Relaxed structures from a DFT study of these cases:
- bulk wurtzite Al0.67Sc0.33N; ordered alloy with zigzag chains of the rarer cation, stress-free
- bulk rock-salt ZrN; stress-free
- a shorted capacitor of wurtzite Al0.67Sc0.33N (0001) between Zr-ended ZrN(111) electrodes; 8 cation planes thick, ordered alloy with zigzag chains of the rarer cation, rock-salt ZrN strained to fit the film, abrupt single-domain model

They can include metastable forms, forms that only their symmetry keeps from distorting, and reference structures, such as a clean host or a free molecule. Many lattices were held, and may come from another functional. Learned potentials proposed many of the starting structures, and made any amorphous part.

An electrode's bulk crystal (ZrN), relaxed in r2SCAN+rVV10 with the lattice free:
{"group": "Fm-3m", "cell": {"a": 4.577}, "sites": [["N", "4a", 0, 0, 0], ["Zr", "4b", 0, 0, 0.5]]}

A periodic stack of film and electrode (16 Al, 33 N, 8 Sc and 12 Zr atoms), relaxed in r2SCAN+rVV10 with its third lattice vector free:
69
Lattice="5.6364 0 0 -2.8182 4.9051 0 -1.9009 -0.0042 30.1484" pbc="T T T"
N 2.908 1.786 1.805
N 0.09 3.125 1.807
N 5.5 0.003 2.08
Sc 1.958 0.003 2.332
Al -0.954 1.693 2.42
Al 1.864 3.218 2.42
N -1.042 1.798 4.3
N 1.777 3.112 4.3
N 2.028 0.003 4.508
Sc -0.076 0.003 4.762
Al 2.825 1.687 4.904
Al 0.007 3.224 4.905
N 2.901 1.789 6.784
N 0.083 3.121 6.784
N -0.157 0.003 6.953
Sc 1.93 0.002 7.251
Al -0.958 1.677 7.369
Al 1.861 3.233 7.369
N -1.029 1.778 9.254
N 1.789 3.131 9.254
N 2.014 0.002 9.432
Sc -0.065 0.002 9.757
Al 2.824 1.678 9.831
Al 0.006 3.231 9.831
N 2.901 1.778 11.714
N 0.083 3.133 11.714
N -0.141 0.003 11.956
Sc 1.956 0.003 12.246
Al -0.96 1.698 12.31
Al 1.858 3.213 12.31
N -1.048 1.812 14.186
N 1.77 3.098 14.186
N 2.036 0.002 14.453
Sc -0.103 0.002 14.633
Al 2.837 1.706 14.813
Al 0.019 3.204 14.812
N -0.169 0.001 16.742
N 2.922 1.807 16.708
N 0.104 3.101 16.708
Sc 1.91 0.001 16.965
Al -0.929 1.641 17.271
Al 1.888 3.267 17.272
Zr -0.008 0.001 19.532
Zr 2.828 1.641 19.55
Zr 0.009 3.262 19.553
N 3.766 -0.001 20.866
N 0.942 1.637 20.863
N -1.878 3.268 20.863
Zr 1.878 0.002 22.107
Zr -0.936 1.634 22.113
Zr 1.882 3.27 22.114
N 2.817 1.634 23.449
N -0.002 3.259 23.452
N -2.805 4.899 23.451
Zr 0.941 1.624 24.82
Zr -1.88 3.267 24.82
Zr 0.947 4.9 24.81
N -0.934 4.899 26.042
N -0.941 1.61 26.056
N 1.877 3.283 26.052
Zr 2.817 1.617 27.369
Zr -0.002 3.274 27.37
Zr -2.826 4.899 27.426
N 2.708 1.779 29.486
N -0.112 3.121 29.484
N 0.125 -0.003 29.669
Sc 3.673 -0.001 30.029
Al 0.925 1.67 30.066
Al -1.892 3.231 30.067
